Relaxed point defects in InLiMg14S15Se (P4mm)

Each is one defect in a periodic cell, named by the atoms that it adds and removes. Nearby atoms may have rearranged, and its site needn't be the most stable one. Unless it was free, the lattice is the bulk crystal's, which may come from another functional.

One S vacancy (In2Li2Mg28S29Se2, charge +2), loosely relaxed in r2SCAN:
63
Lattice="-7.4071 -7.4071 0 7.4071 -7.4071 0 0 -7.4071 10.4707" pbc="T T T"
Mg -0.14 -10.966 0.01
Mg -3.557 -7.548 0.01
Mg 3.695 -7.406 0.005
Mg 0.003 -3.715 0.005
S 0.059 -14.758 2.484
Se 3.644 -11.171 2.494
Se -3.689 -11.099 2.541
S -0.007 -7.417 2.511
S 0.043 -11.16 2.554
S -3.743 -7.369 2.553
S 3.73 -7.427 2.572
Mg 1.836 -5.576 2.631
S -0.016 -3.685 2.57
Mg -1.831 -12.981 2.704
Mg 5.568 -9.251 2.705
Mg -5.571 -9.241 2.702
Mg -1.823 -9.238 2.712
Mg 1.833 -9.236 2.694
Mg -1.827 -5.577 2.697
Mg 1.823 -12.998 2.962
S 1.868 -5.54 5.129
S 5.539 -12.943 5.245
S -5.535 -9.278 5.247
S 1.876 -9.28 5.242
S 5.538 -9.278 5.244
Li 0.001 -7.411 5.226
Mg 3.709 -7.411 5.209
Mg -0.002 -3.7 5.208
Li -0.004 -14.821 5.313
Mg 3.712 -14.819 5.27
S -1.868 -12.947 5.25
Mg -3.697 -11.108 5.253
Mg -0.003 -11.105 5.27
Mg 3.708 -11.112 5.301
S -1.863 -9.272 5.251
S 1.87 -12.946 5.356
Mg -5.549 -12.959 7.524
Mg -1.852 -16.67 7.778
Mg 1.852 -16.669 7.786
Mg -1.855 -12.964 7.789
Mg 1.858 -12.958 7.845
Mg 5.549 -12.952 7.783
Mg -1.856 -9.264 7.773
Mg 1.863 -9.265 7.78
S 0.054 -18.571 7.932
S -3.757 -14.764 7.931
S -0.014 -14.827 7.923
S 3.723 -14.831 7.904
S -3.753 -11.161 7.926
S -0.013 -11.089 7.906
S 3.717 -11.097 7.906
S 0.065 -7.342 7.952
In 0.015 -14.809 10.438
Mg 3.706 -11.115 10.401
Mg -3.568 -10.985 10.387
In -0.117 -7.534 10.44
S -1.771 -20.359 10.462
S -1.863 -16.677 10.453
S 1.858 -16.746 10.459
S -5.536 -16.596 10.464
S -1.926 -12.965 10.457
S 1.867 -12.948 10.462
S -1.864 -9.269 10.462

One Mg vacancy (In2Li2Mg27S30Se2, charge -2), relaxed in r2SCAN:
63
Lattice="-7.4071 -7.4071 0 7.4071 -7.4071 0 0 -7.4071 10.4707" pbc="T T T"
Mg -0.049 -11.111 0.002
Mg -3.703 -7.449 0.002
Mg 3.704 -7.364 0.002
Mg 0.049 -3.703 0.003
S 0.003 -14.814 2.606
Se -3.702 -11.11 2.555
S 0.014 -11.109 2.603
Se 3.705 -11.11 2.587
S -3.7 -7.394 2.607
S 0.003 -7.406 2.606
S 3.707 -7.417 2.608
S -0.009 -3.701 2.604
Mg -1.849 -12.962 2.65
Mg 1.822 -12.993 2.691
Mg -5.552 -9.256 2.65
Mg -1.849 -9.257 2.651
Mg 1.823 -9.226 2.69
Mg 5.589 -9.227 2.69
Mg -1.817 -5.585 2.691
Mg 1.854 -5.556 2.651
Mg 0 -18.517 5.239
Mg -3.702 -14.816 5.239
Mg 3.704 -14.812 5.239
S -5.538 -12.945 5.241
S -1.866 -12.945 5.24
S 1.867 -12.946 5.245
S 5.543 -12.949 5.245
Mg -3.701 -11.109 5.2
Mg 0.003 -11.11 5.239
S -5.539 -9.274 5.241
S -1.865 -9.274 5.241
S 1.866 -9.273 5.245
S 5.545 -9.27 5.245
Li 0.002 -14.812 5.258
Mg 3.706 -11.109 5.33
Li 0.002 -7.405 5.258
Mg -1.89 -16.703 7.831
Mg 1.847 -16.657 7.788
S -0.002 -14.814 7.839
Mg -5.562 -12.969 7.788
Mg -1.843 -12.968 7.787
Mg 1.891 -12.924 7.83
Mg 5.519 -12.924 7.83
S 3.704 -11.11 7.837
Mg -1.845 -9.252 7.788
Mg 1.892 -9.296 7.83
S -0.002 -7.407 7.84
S 0.011 -18.516 7.869
S -3.704 -14.805 7.867
S 3.704 -14.82 7.867
S -3.703 -11.111 7.857
S -0.004 -11.108 7.87
In 0.003 -14.813 10.434
Mg -3.701 -11.109 10.396
In 0.002 -7.405 10.435
S 1.887 -16.697 10.457
S -1.786 -16.597 10.464
S 1.791 -13.026 10.466
S 5.62 -13.029 10.464
S -5.518 -12.928 10.457
S -1.885 -12.932 10.457
S -1.883 -9.287 10.457
S 1.79 -9.193 10.465

One Mg vacancy (In2Li2Mg27S30Se2, charge -1, atomic moments summing to 0.7 μB), loosely relaxed in r2SCAN:
63
Lattice="-7.4071 -7.4071 0 7.4071 -7.4071 0 0 -7.4071 10.4707" pbc="T T T"
S -1.789 -13.019 0.008
S -1.792 -9.2 0.009
Se -3.711 -11.109 2.53
S 0.001 -14.811 2.603
S 0.003 -11.11 2.606
Se 3.705 -11.108 2.594
Mg -5.593 -9.22 2.624
S -3.699 -7.407 2.604
S 0.001 -7.406 2.604
S 3.709 -7.407 2.604
Mg 1.816 -5.593 2.624
S -0.003 -3.704 2.596
Mg -1.817 -12.994 2.655
Mg 1.827 -12.992 2.693
Mg -1.816 -9.225 2.656
Mg 1.825 -9.227 2.692
Mg 5.585 -9.229 2.69
Mg -1.824 -5.583 2.69
Li -0.003 -14.808 5.246
Mg 3.708 -14.799 5.234
S 5.55 -12.953 5.244
S -5.516 -12.921 5.204
S -1.881 -12.929 5.223
Mg 0.016 -11.109 5.237
Mg 7.395 -11.109 5.23
S -5.515 -9.298 5.203
S -1.882 -9.29 5.224
S 5.549 -9.266 5.244
Li -0.003 -7.411 5.246
Mg 3.707 -7.418 5.234
S 1.862 -12.955 5.25
Mg -3.684 -11.11 5.341
Mg 3.704 -11.11 5.323
S 1.863 -9.264 5.251
Mg -1.895 -16.709 7.824
Mg 1.851 -16.662 7.798
S 0 -14.831 7.846
Mg -5.554 -12.964 7.798
Mg -1.842 -12.97 7.794
Mg 1.899 -12.919 7.83
Mg 5.51 -12.918 7.823
S 3.707 -11.108 7.819
Mg 1.897 -9.301 7.831
Mg -1.839 -9.249 7.795
S 0 -7.386 7.846
S 0.016 -18.518 7.859
S -3.705 -14.801 7.857
S 3.703 -14.827 7.858
S -3.702 -11.108 7.895
S -0.008 -11.111 7.861
In 0.001 -14.818 10.444
Mg -3.7 -11.111 10.425
In 0 -7.405 10.443
Mg -0.037 -18.515 10.468
S 1.88 -16.691 10.466
S -5.62 -16.592 10.469
Mg -3.704 -14.851 10.465
Mg 3.703 -14.773 10.465
S 1.784 -13.033 10.468
S -5.531 -12.937 10.466
S -1.876 -12.941 10.454
Mg 0.044 -11.107 10.464
S -1.881 -9.278 10.455

One interstitial S atom (In2Li2Mg28S31Se2, charge -2), loosely relaxed in r2SCAN:
65
Lattice="-7.4071 -7.4071 0 7.4071 -7.4071 0 0 -7.4071 10.4707" pbc="T T T"
Mg 3.697 -7.407 0.004
S -4.588 -7.407 1.93
Se 3.652 -11.188 2.587
S -0.026 -11.119 2.574
Se -3.755 -11.035 2.587
S 0.109 -7.408 2.646
S 3.653 -7.409 2.574
S -0.023 -3.698 2.574
Mg -1.915 -12.995 2.651
Mg -1.686 -9.351 2.707
Mg 1.839 -9.239 2.659
Mg 5.492 -9.23 2.65
Mg 1.84 -5.578 2.661
Mg -1.686 -5.465 2.709
S -0.225 -14.816 2.797
Mg 1.588 -12.921 2.769
Mg -5.818 -9.302 2.764
S -3.018 -7.409 3.162
S -5.535 -12.908 5.208
S -1.911 -12.932 5.21
S 1.872 -9.316 5.208
S 5.496 -9.292 5.21
Li -0.017 -7.408 5.241
Mg 3.684 -7.408 5.176
Mg -0.019 -18.495 5.274
Li -0.07 -14.817 5.266
S 1.873 -12.966 5.258
S 5.598 -12.88 5.324
Mg -3.693 -11.088 5.272
Mg -0.018 -11.137 5.274
Mg 3.713 -11.136 5.27
S -5.535 -9.259 5.255
S -1.807 -9.343 5.323
Mg 3.691 -14.817 5.47
Mg -1.869 -16.669 7.745
S -3.707 -14.817 7.741
Mg -1.872 -12.963 7.744
Mg -5.625 -12.943 7.728
Mg 1.78 -9.282 7.729
S -0.018 -7.407 7.717
S -0.035 -18.45 7.832
Mg 1.822 -16.67 7.817
S -0.02 -14.814 7.8
Mg 1.824 -12.961 7.817
Mg 5.587 -12.952 7.826
S -0.036 -11.182 7.832
S -3.708 -11.095 7.81
S 3.7 -11.127 7.807
Mg -1.819 -9.272 7.827
S 3.686 -14.815 7.918
S 1.82 -20.184 10.229
Mg -3.749 -14.818 10.151
S 1.825 -9.447 10.231
Mg -0.039 -18.506 10.395
S 1.847 -16.692 10.446
In -0.021 -14.819 10.449
S 1.841 -12.939 10.447
Mg -3.742 -11.132 10.368
Mg -0.04 -11.119 10.395
Mg 3.665 -11.096 10.366
In 0.017 -7.411 10.447
S -1.915 -16.674 10.463
S -1.909 -12.959 10.462
S 5.455 -12.866 10.458
S -1.957 -9.358 10.458

One interstitial Se atom (In2Li2Mg28S30Se3, charge -2), loosely relaxed in r2SCAN:
65
Lattice="-7.4071 -7.4071 0 7.4071 -7.4071 0 0 -7.4071 10.4707" pbc="T T T"
In -7.268 -7.409 0.042
Mg 3.731 -7.409 0.003
S -1.934 -1.939 0
Se -4.751 -7.405 1.821
Se 3.642 -11.185 2.574
S -0.046 -11.102 2.562
Se -3.764 -11.039 2.575
S 0.095 -7.407 2.589
S 3.626 -7.408 2.575
S -0.048 -3.718 2.563
Mg -1.935 -13.002 2.656
Mg -1.718 -9.338 2.709
Mg 1.827 -9.241 2.653
Mg 5.471 -9.223 2.657
Mg 1.829 -5.575 2.654
Mg -1.719 -5.48 2.712
S -0.301 -14.817 2.94
Mg 1.523 -12.892 2.889
Mg -5.887 -9.329 2.88
S -3.049 -7.41 3.152
S -5.542 -12.908 5.196
S -1.928 -12.908 5.217
S 1.866 -9.319 5.197
S 5.479 -9.315 5.218
Mg 3.691 -7.409 5.155
Mg -0.033 -18.506 5.284
S 1.867 -16.666 5.302
Li -0.107 -14.817 5.329
S 1.868 -12.964 5.305
S 5.609 -12.896 5.317
Mg 3.718 -11.151 5.274
Mg -3.692 -11.073 5.273
Mg -0.034 -11.123 5.285
S -1.799 -9.329 5.316
Li -0.029 -7.41 5.263
Mg 3.705 -14.816 5.463
Mg -1.873 -16.689 7.732
S -3.691 -14.817 7.697
Mg -5.618 -12.932 7.697
Mg -1.874 -12.943 7.731
Mg 1.789 -9.293 7.699
S -0.005 -7.408 7.749
S -0.04 -18.442 7.821
Mg 1.835 -16.681 7.837
Mg 1.835 -12.951 7.839
Mg 5.604 -12.967 7.83
S -0.041 -11.189 7.819
S 3.733 -11.159 7.802
S -3.672 -11.064 7.8
Mg -1.803 -9.256 7.831
S -0.024 -14.815 7.851
S 3.688 -14.815 7.917
S 1.882 -20.084 10.12
Mg -3.689 -14.813 10.075
S 1.884 -9.548 10.125
Mg -0.013 -18.518 10.378
S -1.883 -16.651 10.449
S 1.841 -16.654 10.448
S -1.878 -12.98 10.45
S 1.839 -12.979 10.448
Mg -3.707 -11.102 10.354
Mg -0.014 -11.111 10.378
Mg 3.699 -11.123 10.357
S -1.932 -20.286 10.469
In -0.003 -14.819 10.452

One interstitial Mg atom (In2Li2Mg29S30Se2, charge +2), loosely relaxed in r2SCAN:
65
Lattice="-7.4071 -7.4071 0 7.4071 -7.4071 0 0 -7.4071 10.4707" pbc="T T T"
Mg -0.008 -11.132 0.029
S -1.827 -9.254 0.004
S 1.88 -9.266 0.048
S -1.826 -5.564 0.004
S 1.879 -5.551 0.047
Mg -0.007 -3.685 0.027
In 0.029 -7.41 0.061
Mg 3.701 -7.409 0.066
S 0.018 -14.816 2.527
Mg 1.839 -12.987 2.633
Mg -1.843 -12.948 2.635
Se -3.695 -11.1 2.576
S 0.006 -11.127 2.591
Se 3.713 -11.126 2.576
Mg 5.563 -9.277 2.633
Mg -5.568 -9.238 2.634
S -3.676 -7.408 2.608
S 0.021 -7.409 2.601
S 3.733 -7.408 2.639
S 0.006 -3.69 2.59
Mg -1.791 -9.264 2.666
Mg 1.846 -9.246 2.73
Mg -1.79 -5.553 2.668
Mg 1.846 -5.571 2.731
Li -0.759 -14.818 4.727
Mg -3.284 -7.408 5.081
S 1.903 -12.83 5.222
Mg 0.008 -11.094 5.232
S -5.507 -9.394 5.221
Mg 0.01 -3.725 5.232
S -5.521 -12.937 5.264
S -1.873 -12.918 5.257
S 5.594 -12.899 5.261
Mg -3.659 -11.151 5.288
Mg 3.75 -11.073 5.287
S -1.815 -9.326 5.259
S 1.883 -9.289 5.264
S 5.535 -9.308 5.256
Li 0.123 -7.407 5.273
Mg 3.641 -7.41 5.264
Mg 1.519 -14.817 6.27
Mg -1.854 -16.661 7.814
S 3.545 -14.816 7.755
Mg -5.557 -13.001 7.796
Mg -1.853 -12.972 7.814
Mg 5.569 -12.94 7.8
Mg -1.836 -9.286 7.8
Mg 1.851 -9.224 7.796
S 0.012 -18.529 7.9
S -3.711 -14.815 7.876
S -3.647 -11.156 7.913
S 0.013 -11.102 7.899
S 3.759 -11.069 7.913
S -0.05 -7.408 7.872
Mg 1.921 -16.965 8.047
S -0.068 -14.817 7.952
Mg 1.923 -12.669 8.044
Mg -3.666 -18.478 10.444
S 5.523 -16.654 10.432
S 5.524 -12.979 10.432
Mg -3.665 -11.153 10.445
In -0.001 -7.409 10.412
S -5.544 -16.662 10.456
Mg -3.681 -14.816 10.465
S -5.545 -12.97 10.454

One interstitial In atom (In3Li2Mg28S30Se2, charge +3), relaxed in r2SCAN:
65
Lattice="-7.4071 -7.4071 0 7.4071 -7.4071 0 0 -7.4071 10.4707" pbc="T T T"
In 0.05 -7.408 0.02
S 0.067 -14.818 2.513
Se -3.636 -11.13 2.544
Se 3.772 -11.097 2.546
S 3.761 -7.408 2.534
Mg -1.787 -12.982 2.559
Mg 1.928 -12.956 2.554
S 0.057 -11.144 2.582
Mg -5.476 -9.267 2.555
Mg 1.861 -9.262 2.622
Mg 5.619 -9.243 2.557
S -3.654 -7.408 2.585
S 0.063 -7.41 2.569
Mg 1.86 -5.556 2.621
S 0.056 -3.672 2.581
Mg -1.766 -9.243 2.666
Mg -1.765 -5.575 2.667
Mg 3.455 -7.412 5.008
In 0.24 -14.817 5.073
S -1.751 -16.617 5.216
S -1.751 -13.013 5.215
S 1.927 -12.96 5.206
S -5.468 -12.89 5.201
S 5.574 -12.906 5.213
Mg -3.615 -11.136 5.242
Mg 0.053 -11.051 5.2
Mg 3.79 -11.089 5.243
S -5.483 -9.266 5.204
S -1.831 -9.318 5.214
S 1.938 -9.338 5.202
Mg -3.539 -7.409 5.199
Li -0.017 -7.407 5.205
Mg 0.054 -3.77 5.198
Li -1.882 -14.812 6.548
S 0.089 -18.537 7.836
Mg 1.924 -16.681 7.818
S 0.02 -14.816 7.829
S 3.733 -14.815 7.817
Mg -5.485 -12.972 7.751
Mg 1.921 -12.951 7.818
Mg 5.614 -12.994 7.753
S -3.658 -11.085 7.846
S 0.089 -11.092 7.836
S 3.749 -11.143 7.846
Mg 1.923 -9.253 7.751
Mg -1.794 -9.231 7.753
S 0.065 -7.41 7.774
S -3.653 -14.815 7.855
Mg -1.788 -16.918 7.972
Mg -1.786 -12.714 7.977
In 0.067 -7.408 10.279
S -1.784 -20.385 10.409
S -5.491 -16.657 10.417
S 1.893 -16.662 10.422
Mg 3.756 -14.817 10.413
S -5.49 -12.975 10.419
S 1.895 -12.97 10.422
Mg -3.661 -11.09 10.386
Mg 3.746 -11.132 10.385
S -1.783 -9.248 10.409
Mg 0.073 -18.543 10.464
S -1.79 -16.677 10.466
Mg -3.639 -14.817 10.465
S -1.792 -12.955 10.469
Mg 0.074 -11.09 10.465

One interstitial In atom (In3Li2Mg28S30Se2, charge +1), loosely relaxed in r2SCAN:
65
Lattice="-7.4071 -7.4071 0 7.4071 -7.4071 0 0 -7.4071 10.4707" pbc="T T T"
S 0.075 -14.815 2.48
Se -3.638 -11.13 2.549
S 3.757 -7.409 2.548
Mg -1.782 -12.982 2.603
Mg 1.931 -12.953 2.563
S 0.057 -11.137 2.57
Se 3.77 -11.095 2.55
Mg -5.478 -9.273 2.563
Mg 1.859 -9.258 2.629
Mg 5.626 -9.243 2.605
S -3.651 -7.409 2.573
S 0.046 -7.41 2.559
Mg 1.859 -5.561 2.629
S 0.058 -3.681 2.569
Mg -1.771 -9.246 2.666
Mg -1.771 -5.573 2.665
Mg 3.462 -7.41 5.049
In 0.32 -14.814 5.084
S -5.514 -12.927 5.207
S -1.88 -12.883 5.247
S 2.011 -12.873 5.198
Mg -3.633 -11.121 5.247
Mg 0.044 -11.071 5.198
Mg 3.776 -11.1 5.247
S -5.4 -9.35 5.199
S -1.797 -9.281 5.212
S 1.891 -9.299 5.207
S 5.531 -9.342 5.248
Mg -3.534 -7.411 5.191
Li 0.019 -7.406 5.215
S -1.799 -5.538 5.21
Mg 0.044 -3.747 5.198
Li -1.772 -14.818 6.438
S 0.073 -18.538 7.838
Mg 1.922 -16.688 7.811
S -3.611 -14.816 7.809
S 3.742 -14.815 7.819
Mg -5.487 -12.968 7.755
Mg 5.613 -12.989 7.754
Mg 1.921 -12.944 7.812
S -3.665 -11.089 7.844
S 0.073 -11.093 7.838
S 3.74 -11.136 7.844
Mg 1.92 -9.256 7.756
Mg -1.793 -9.235 7.756
S 0.076 -7.408 7.802
Mg -1.812 -16.9 7.943
S 0.047 -14.817 7.858
Mg -1.811 -12.733 7.942
In 0.073 -7.412 10.336
S -1.807 -20.358 10.413
S -5.453 -16.69 10.406
S 1.912 -16.692 10.432
Mg -3.639 -14.815 10.445
Mg 3.75 -14.816 10.418
S -5.458 -12.944 10.404
S 1.91 -12.939 10.432
Mg -3.659 -11.08 10.389
Mg 3.75 -11.146 10.388
S -1.812 -9.276 10.413
Mg 0.066 -18.538 10.453
S -1.83 -16.707 10.462
In 0.035 -14.817 10.455
S -1.828 -12.924 10.46
Mg 0.066 -11.089 10.452

One interstitial In atom (In3Li2Mg28S30Se2, charge +2, atomic moments summing to 0.6 μB), loosely relaxed in r2SCAN:
65
Lattice="-7.4071 -7.4071 0 7.4071 -7.4071 0 0 -7.4071 10.4707" pbc="T T T"
S 0.07 -14.815 2.51
Se -3.638 -11.128 2.547
Se 3.77 -11.095 2.548
S 3.758 -7.409 2.542
Mg -1.787 -12.981 2.581
Mg 1.931 -12.953 2.559
S 0.058 -11.142 2.573
Mg -5.477 -9.272 2.558
Mg 1.861 -9.259 2.626
Mg 5.621 -9.244 2.58
S -3.652 -7.41 2.579
S 0.052 -7.408 2.562
Mg 1.862 -5.558 2.626
S 0.058 -3.677 2.574
Mg -1.769 -9.246 2.667
Mg -1.77 -5.572 2.668
Mg 3.461 -7.41 5.033
In 0.287 -14.816 5.082
S -1.816 -16.689 5.232
S -5.493 -12.912 5.205
S -1.817 -12.944 5.232
S 1.962 -12.922 5.201
Mg -3.625 -11.129 5.243
Mg 0.05 -11.059 5.197
Mg 3.782 -11.096 5.244
S -5.446 -9.304 5.201
S -1.813 -9.299 5.214
S 1.913 -9.314 5.205
Mg -3.534 -7.41 5.196
Li 0.019 -7.408 5.212
S -1.814 -5.519 5.213
Mg 0.05 -3.76 5.197
Li -1.825 -14.817 6.493
S 0.076 -18.537 7.836
Mg 1.923 -16.686 7.815
S -3.631 -14.816 7.825
S 0.042 -14.816 7.831
S 3.738 -14.817 7.818
Mg -5.488 -12.965 7.754
Mg 5.614 -12.993 7.754
Mg 1.924 -12.946 7.815
S -3.662 -11.085 7.844
S 0.076 -11.096 7.836
S 3.745 -11.138 7.844
Mg 1.917 -9.259 7.755
Mg -1.792 -9.231 7.755
S 0.074 -7.408 7.793
Mg -1.805 -16.908 7.957
Mg -1.806 -12.724 7.957
In 0.068 -7.411 10.315
S -1.796 -20.37 10.411
S -5.47 -16.673 10.412
S 1.904 -16.678 10.428
Mg 3.753 -14.815 10.416
S -5.474 -12.96 10.412
S 1.901 -12.954 10.427
Mg -3.659 -11.085 10.388
Mg 3.748 -11.14 10.387
S -1.8 -9.263 10.411
Mg 0.069 -18.538 10.456
S -1.811 -16.691 10.463
Mg -3.638 -14.815 10.454
In 0.043 -14.817 10.466
S -1.808 -12.941 10.463
Mg 0.069 -11.088 10.456

S in place of one Li atom (In2LiMg28S31Se2, charge +1), loosely relaxed in r2SCAN:
64
Lattice="-7.4071 -7.4071 0 7.4071 -7.4071 0 0 -7.4071 10.4707" pbc="T T T"
S -1.885 -9.31 0.018
S 1.894 -9.304 0.014
S -1.878 -5.532 0.045
S 1.888 -5.537 0.044
Mg 0.003 -3.71 0.011
In 0.004 -7.428 0.088
S 0.002 -14.82 2.302
Mg -1.816 -13.008 2.547
Mg 1.815 -13.009 2.547
Se -3.685 -11.13 2.638
S 0 -11.127 2.601
Se 3.687 -11.137 2.638
S -3.714 -7.422 2.607
S 0.003 -7.421 2.602
S 3.717 -7.421 2.61
S 0.002 -3.715 2.622
Mg -1.837 -9.257 2.668
Mg 1.842 -9.257 2.668
Mg -5.598 -9.232 2.651
Mg 5.6 -9.232 2.65
Mg -1.841 -5.582 2.69
Mg 1.847 -5.582 2.691
Mg 0 -18.495 5.236
S -1.82 -16.615 5.245
S 1.822 -16.615 5.248
S 0 -14.421 5.234
S -1.649 -13.078 5.228
S 1.654 -13.076 5.224
S -5.474 -12.942 5.247
S 5.476 -12.941 5.246
Mg 0.001 -10.983 5.229
S -1.886 -9.319 5.248
S 1.889 -9.318 5.245
Mg -3.667 -7.462 5.232
Mg 3.67 -7.461 5.233
Mg -3.862 -10.952 5.291
Mg 3.863 -10.954 5.289
Li 0.004 -7.4 5.258
S 0.001 -18.528 7.847
Mg -1.823 -16.653 7.828
Mg 1.824 -16.652 7.83
Mg -5.536 -12.964 7.785
Mg 5.538 -12.964 7.785
S -3.682 -11.138 7.827
S 3.689 -11.128 7.825
Mg -1.864 -9.282 7.804
Mg 1.866 -9.283 7.805
S 0 -7.421 7.837
S -3.689 -14.825 7.857
S 3.688 -14.823 7.851
Mg -1.842 -12.979 7.912
Mg 1.844 -12.978 7.912
S 0.002 -11.132 7.855
S 0.001 -14.81 8.133
In -0.002 -7.437 10.326
S -5.529 -12.943 10.405
S 5.525 -12.946 10.406
Mg -3.704 -11.127 10.407
Mg 3.706 -11.12 10.407
S -1.892 -9.308 10.433
S 1.89 -9.311 10.429
Mg 0.002 -18.521 10.453
Mg -3.701 -14.832 10.468
Mg 3.705 -14.831 10.467

S in place of one Li atom (In2LiMg28S31Se2, charge +3), loosely relaxed in r2SCAN:
64
Lattice="-7.4071 -7.4071 0 7.4071 -7.4071 0 0 -7.4071 10.4707" pbc="T T T"
Mg -3.721 -7.412 0.019
In -0.005 -7.414 0.283
S -0.004 -14.818 2.48
Mg -1.808 -13.003 2.523
Mg 5.597 -9.222 2.524
Mg 1.823 -12.998 2.644
Se -3.682 -11.141 2.601
S -0.001 -11.106 2.609
Se 3.727 -11.089 2.601
Mg -5.581 -9.228 2.644
S -3.688 -7.407 2.625
S 3.702 -7.407 2.602
S -0.001 -3.708 2.609
Mg -1.839 -9.251 2.729
Mg 1.844 -9.249 2.707
Mg -1.834 -5.568 2.729
Mg 1.84 -5.571 2.707
S 0.01 -7.413 2.752
S 1.791 -16.64 5.235
S -1.711 -16.458 5.246
S -1.713 -13.178 5.246
S 1.79 -12.995 5.235
Mg 0.058 -11.043 5.234
Mg -3.697 -7.41 5.236
Mg 3.553 -7.411 5.233
Mg 0.058 -3.776 5.234
S -5.473 -12.919 5.263
S 5.509 -12.86 5.26
Mg 3.535 -11.274 5.296
Mg -3.871 -10.953 5.295
S -1.898 -9.366 5.26
S 1.933 -9.307 5.264
Li -0.012 -7.411 5.328
S -0.315 -14.819 5.462
S -0.069 -14.818 7.553
Mg 1.899 -16.715 7.792
S 3.677 -14.813 7.845
Mg -5.566 -12.969 7.814
Mg 5.558 -12.964 7.787
Mg 1.896 -12.917 7.793
Mg -1.854 -9.261 7.787
Mg 1.845 -9.256 7.814
S -0.008 -18.488 7.855
Mg -1.927 -16.734 7.913
S -3.683 -14.814 7.859
Mg -1.925 -12.898 7.913
S -3.707 -11.13 7.874
S -0.008 -11.14 7.856
S 3.7 -11.1 7.875
S -0.002 -7.412 7.879
S 1.796 -16.619 10.4
Mg 3.704 -14.819 10.449
S 1.8 -13.019 10.4
S 5.527 -12.945 10.412
Mg -3.714 -11.103 10.42
Mg 3.691 -11.122 10.421
S -1.875 -9.284 10.413
In 0.004 -7.408 10.408
Mg 0.001 -18.531 10.469
S -1.815 -16.626 10.453
S -1.817 -13.013 10.452
S -5.53 -12.941 10.459
Mg 0.002 -11.109 10.469
S 1.871 -9.287 10.459

S in place of one Li atom (In2LiMg28S31Se2, charge -1), loosely relaxed in r2SCAN:
64
Lattice="-7.4071 -7.4071 0 7.4071 -7.4071 0 0 -7.4071 10.4707" pbc="T T T"
Mg 0.047 -11.102 0.01
Mg -3.672 -7.388 0.006
S 0.047 -14.77 2.399
Se -3.686 -11.072 2.547
S 0.021 -7.383 2.544
S 3.689 -7.358 2.544
S 0.04 -11.066 2.579
Se 3.743 -11.073 2.565
S -3.674 -7.382 2.591
Mg 1.857 -5.546 2.626
S 0.045 -3.683 2.577
Mg -1.79 -12.968 2.711
Mg 1.847 -12.97 2.695
Mg -5.571 -9.188 2.698
Mg -1.807 -9.213 2.694
Mg 1.864 -9.212 2.654
Mg -1.803 -5.541 2.703
Mg 5.629 -9.129 2.805
S -1.565 -15.321 5.145
Mg 3.69 -14.817 5.242
S -5.515 -12.96 5.24
S 1.846 -12.965 5.238
S -1.865 -12.644 5.218
Mg -7.166 -11.216 5.24
Mg 0.039 -11.063 5.232
S -5.486 -9.307 5.245
S 1.928 -9.267 5.237
S -1.815 -9.19 5.245
Mg 3.555 -7.309 5.225
Mg 3.558 -11.262 5.278
Mg -3.672 -10.996 5.276
Li -0.014 -7.407 5.26
S -1.867 -5.628 5.254
S 5.629 -9.992 5.366
Mg -1.807 -12.967 7.728
Mg -1.808 -16.674 7.797
Mg 1.86 -16.644 7.779
Mg 1.84 -12.981 7.78
Mg -5.494 -12.943 7.842
Mg 5.575 -12.936 7.786
Mg 1.895 -9.265 7.808
Mg -1.833 -9.248 7.795
S 0.083 -18.557 7.937
S -3.684 -14.814 7.887
S 3.721 -14.806 7.878
S -3.67 -11.095 7.886
S 0.031 -11.081 7.877
S 3.69 -11.135 7.911
S 0.041 -7.392 7.89
S 0.016 -14.813 7.977
S -1.838 -20.337 10.447
S -5.503 -16.668 10.444
In -7.371 -14.798 10.402
Mg -3.665 -11.087 10.402
Mg 3.723 -11.102 10.402
S -1.846 -9.252 10.443
S -1.84 -16.67 10.459
S 1.899 -16.659 10.462
In 0.024 -14.798 10.452
Mg 3.728 -14.794 10.457
S -5.484 -12.919 10.465
S -1.835 -12.93 10.459
S 1.879 -12.935 10.457
Mg 0.021 -11.079 10.467

S in place of one Li atom (In2LiMg28S31Se2, charge +2, atomic moments summing to 0.7 μB), loosely relaxed in r2SCAN:
64
Lattice="-7.4071 -7.4071 0 7.4071 -7.4071 0 0 -7.4071 10.4707" pbc="T T T"
S -1.864 -5.553 0.035
S 1.867 -5.556 0.038
Mg 0.002 -3.707 0.019
In 0.003 -7.419 0.062
S 0.003 -14.818 2.421
Mg -1.824 -13 2.523
Mg 1.828 -13.002 2.524
Se -3.68 -11.137 2.621
S 0.001 -11.135 2.598
Se 3.683 -11.139 2.622
S -3.714 -7.418 2.609
S 0.003 -7.427 2.6
S 3.724 -7.417 2.611
S 0.002 -3.714 2.622
Mg -5.584 -9.246 2.657
Mg -1.832 -9.25 2.667
Mg 1.836 -9.25 2.669
Mg 5.589 -9.247 2.658
Mg -1.832 -5.589 2.698
Mg 1.837 -5.59 2.699
Mg 0.001 -18.505 5.233
S -1.814 -16.607 5.247
S 1.816 -16.608 5.244
S -1.631 -13.092 5.235
S 1.633 -13.091 5.226
S -5.462 -12.935 5.248
S 5.464 -12.935 5.249
Mg 0.001 -10.964 5.228
S -1.892 -9.33 5.248
S 1.893 -9.329 5.246
Mg -3.648 -7.472 5.23
Mg 3.649 -7.472 5.231
S 0 -14.431 5.265
Mg -3.87 -10.946 5.29
Mg 3.871 -10.946 5.289
Li 0.004 -7.395 5.259
S 0.001 -18.524 7.842
Mg -1.843 -16.672 7.82
Mg 1.842 -16.673 7.818
S 3.68 -14.818 7.85
Mg -5.548 -12.972 7.782
Mg 5.55 -12.975 7.782
S -3.682 -11.135 7.84
S 3.685 -11.132 7.84
Mg -1.858 -9.275 7.806
Mg 1.86 -9.276 7.807
S 0 -7.43 7.843
S -3.686 -14.818 7.852
Mg -1.864 -12.961 7.936
Mg 1.865 -12.96 7.935
S 0.002 -11.142 7.858
S 0 -14.804 7.987
Mg 0.002 -18.522 10.446
S -5.537 -12.958 10.416
S 5.54 -12.959 10.414
Mg -3.705 -11.115 10.407
Mg 3.708 -11.115 10.405
In -0.001 -7.43 10.353
S -1.86 -16.687 10.461
S 1.864 -16.685 10.464
Mg -3.702 -14.834 10.468
Mg 3.707 -14.834 10.468
S -1.869 -9.289 10.451
S 1.872 -9.289 10.453
